Relaxed structures from a DFT study of interstitial F next to interstitial H in Ge (Fd-3m); at the measured lattice

They can include metastable forms, forms that only their symmetry keeps from distorting, and reference structures, such as a clean host or a free molecule. Many lattices were held, and may come from another functional. Learned potentials proposed many of the starting structures, and made any amorphous part.

A supercell with the defect (1 F, 216 Ge and 1 H atoms), relaxed in r2SCAN:
218
Lattice="-16.9712 0.0001 0 -0.0001 16.9732 0 0 0 -16.9735" pbc="T T T"
Ge -16.267 0.706 -16.267
Ge -10.602 0.701 -16.275
Ge -4.94 0.701 -16.277
Ge -13.439 3.538 -16.271
Ge -7.773 3.535 -16.268
Ge -2.13 3.537 -16.266
Ge -16.268 6.367 -16.264
Ge -10.607 6.367 -16.267
Ge -4.95 6.366 -16.266
Ge -13.438 9.201 -16.265
Ge -7.776 9.189 -16.268
Ge -2.122 9.193 -16.267
Ge -16.267 12.022 -16.266
Ge -10.602 12.011 -16.276
Ge -4.947 12.019 -16.269
Ge -13.436 14.845 -16.268
Ge -7.771 14.843 -16.277
Ge -2.119 14.848 -16.268
Ge -12.017 2.12 -14.868
Ge -6.341 2.122 -14.875
Ge -0.714 2.122 -14.86
Ge -14.851 4.953 -14.855
Ge -9.185 4.955 -14.859
Ge -3.539 4.954 -14.857
Ge -12.02 7.789 -14.86
Ge -6.363 7.779 -14.853
Ge -0.709 7.782 -14.853
Ge -14.852 10.613 -14.857
Ge -9.189 10.602 -14.857
Ge -3.534 10.608 -14.854
Ge -12.021 13.415 -14.874
Ge -6.359 13.434 -14.857
Ge -0.705 13.438 -14.853
Ge -14.852 16.26 -14.858
Ge -9.184 16.259 -14.867
Ge -3.528 16.264 -14.857
Ge -13.433 0.705 -13.454
Ge -7.741 0.697 -13.475
Ge -10.607 3.535 -13.455
Ge -10.596 14.811 -13.477
Ge -2.12 0.706 -13.438
Ge -16.276 3.537 -13.448
Ge -4.948 3.536 -13.443
Ge -13.438 6.376 -13.448
Ge -7.781 6.367 -13.436
Ge -2.13 6.365 -13.446
Ge -16.266 9.201 -13.445
Ge -10.607 9.192 -13.438
Ge -4.948 9.189 -13.44
Ge -13.436 12.019 -13.442
Ge -7.771 12.011 -13.445
Ge -2.119 12.02 -13.44
Ge -4.94 14.843 -13.445
Ge -16.266 14.852 -13.435
Ge -9.13 2.138 -12.086
Ge -12.033 16.202 -12.086
Ge -14.859 2.114 -12.045
Ge -3.535 2.124 -12.031
Ge -12.012 4.964 -12.044
Ge -6.357 4.955 -12.031
Ge -0.717 4.959 -12.033
Ge -14.857 7.791 -12.033
Ge -9.196 7.778 -12.02
Ge -3.535 7.78 -12.026
Ge -12.022 10.608 -12.03
Ge -6.359 10.602 -12.026
Ge -0.707 10.609 -12.026
Ge -14.852 13.432 -12.03
Ge -9.184 13.421 -12.031
Ge -3.528 13.434 -12.026
Ge -6.349 16.259 -12.031
Ge -0.704 16.271 -12.019
Ge -10.399 0.5 -10.816
Ge -13.51 3.611 -10.68
Ge -16.271 0.716 -10.598
Ge -4.941 0.701 -10.613
Ge -7.761 3.535 -10.609
Ge -2.129 3.539 -10.616
Ge -16.303 6.402 -10.626
Ge -10.617 6.372 -10.599
Ge -4.95 6.367 -10.608
Ge -13.44 9.199 -10.614
Ge -7.778 9.192 -10.609
Ge -2.134 9.204 -10.61
Ge -16.268 12.021 -10.608
Ge -10.603 12.012 -10.613
Ge -4.94 12.011 -10.614
Ge -13.434 14.834 -10.608
Ge -7.739 14.81 -10.619
Ge -2.121 14.849 -10.609
H -11.308 1.394 -9.902
Ge -6.347 2.119 -9.198
Ge -0.726 2.128 -9.189
Ge -14.909 5.01 -9.202
Ge -9.172 4.964 -9.203
Ge -3.535 4.956 -9.196
Ge -12.027 7.799 -9.188
Ge -6.356 7.789 -9.195
Ge -0.727 7.8 -9.197
Ge -14.854 10.608 -9.195
Ge -9.186 10.608 -9.193
Ge -3.537 10.61 -9.193
Ge -12.018 13.421 -9.197
Ge -6.341 13.415 -9.194
Ge -0.715 13.43 -9.194
Ge -14.861 16.245 -9.203
Ge -9.129 16.201 -9.182
Ge -3.535 16.26 -9.193
Ge -12.357 2.457 -8.858
Ge -7.762 0.705 -7.783
Ge -2.129 0.699 -7.776
Ge -16.3 3.542 -7.771
Ge -4.945 3.538 -7.776
F -13.457 3.551 -7.758
Ge -13.444 6.398 -7.771
Ge -7.767 6.376 -7.777
Ge -2.133 6.377 -7.776
Ge -16.278 9.203 -7.776
Ge -10.601 9.199 -7.775
Ge -4.951 9.201 -7.777
Ge -13.44 12.016 -7.775
Ge -7.774 12.019 -7.779
Ge -2.131 12.022 -7.777
Ge -16.277 14.84 -7.777
Ge -10.607 14.834 -7.781
Ge -4.949 14.845 -7.779
Ge -13.51 0.633 -7.705
Ge -10.536 3.611 -7.705
Ge -9.171 2.114 -6.356
Ge -3.534 2.122 -6.362
Ge -6.361 4.953 -6.364
Ge -0.728 4.956 -6.36
Ge -14.855 7.801 -6.36
Ge -9.183 7.791 -6.358
Ge -3.542 7.788 -6.363
Ge -12.02 10.608 -6.361
Ge -6.36 10.614 -6.363
Ge -0.715 10.616 -6.362
Ge -14.851 13.435 -6.364
Ge -9.186 13.432 -6.363
Ge -3.539 13.434 -6.363
Ge -12.012 16.245 -6.353
Ge -6.358 16.261 -6.363
Ge -0.718 16.258 -6.358
Ge -14.908 2.115 -6.307
Ge -12.013 5.01 -6.306
Ge -16.264 6.363 -4.951
Ge -16.302 0.689 -4.912
Ge -10.617 0.716 -4.944
Ge -4.95 0.706 -4.948
Ge -13.444 3.542 -4.915
Ge -7.767 3.537 -4.938
Ge -2.132 3.538 -4.937
Ge -10.59 6.402 -4.912
Ge -4.952 6.367 -4.947
Ge -13.439 9.202 -4.937
Ge -7.771 9.201 -4.949
Ge -2.124 9.194 -4.947
Ge -16.269 12.023 -4.946
Ge -10.608 12.021 -4.947
Ge -4.951 12.022 -4.948
Ge -13.438 14.84 -4.938
Ge -2.13 14.843 -4.948
Ge -7.781 14.852 -4.949
Ge -12.026 2.128 -3.517
Ge -6.356 2.122 -3.529
Ge -0.726 2.12 -3.517
Ge -14.854 4.956 -3.515
Ge -9.182 4.959 -3.526
Ge -3.542 4.955 -3.529
Ge -12.018 7.8 -3.516
Ge -6.363 7.782 -3.535
Ge -0.705 7.779 -3.538
Ge -14.853 10.616 -3.529
Ge -9.19 10.609 -3.536
Ge -3.536 10.61 -3.535
Ge -12.021 13.43 -3.528
Ge -6.363 13.438 -3.538
Ge -0.709 13.438 -3.534
Ge -14.857 16.258 -3.526
Ge -9.196 16.271 -3.54
Ge -3.535 16.265 -3.537
Ge -13.439 0.699 -2.115
Ge -7.778 0.706 -2.123
Ge -2.133 0.704 -2.11
Ge -16.277 3.538 -2.111
Ge -10.6 3.539 -2.114
Ge -4.951 3.537 -2.114
Ge -13.439 6.377 -2.11
Ge -7.77 6.365 -2.114
Ge -2.123 6.367 -2.12
Ge -16.268 9.194 -2.12
Ge -10.606 9.205 -2.109
Ge -4.95 9.193 -2.121
Ge -13.439 12.022 -2.113
Ge -7.776 12.02 -2.124
Ge -2.123 12.021 -2.121
Ge -16.266 14.843 -2.113
Ge -10.607 14.849 -2.122
Ge -4.949 14.848 -2.125
Ge -14.853 2.122 -0.709
Ge -9.185 2.124 -0.708
Ge -3.536 2.124 -0.707
Ge -12.02 4.956 -0.708
Ge -6.359 4.954 -0.704
Ge -0.714 4.955 -0.701
Ge -14.852 7.789 -0.701
Ge -9.19 7.781 -0.708
Ge -3.535 7.782 -0.708
Ge -12.022 10.611 -0.706
Ge -6.362 10.608 -0.709
Ge -0.708 10.61 -0.707
Ge -14.852 13.435 -0.704
Ge -9.189 13.434 -0.715
Ge -3.534 13.437 -0.709
Ge -12.022 16.26 -0.708
Ge -6.359 16.265 -0.715
Ge -0.707 16.265 -0.708
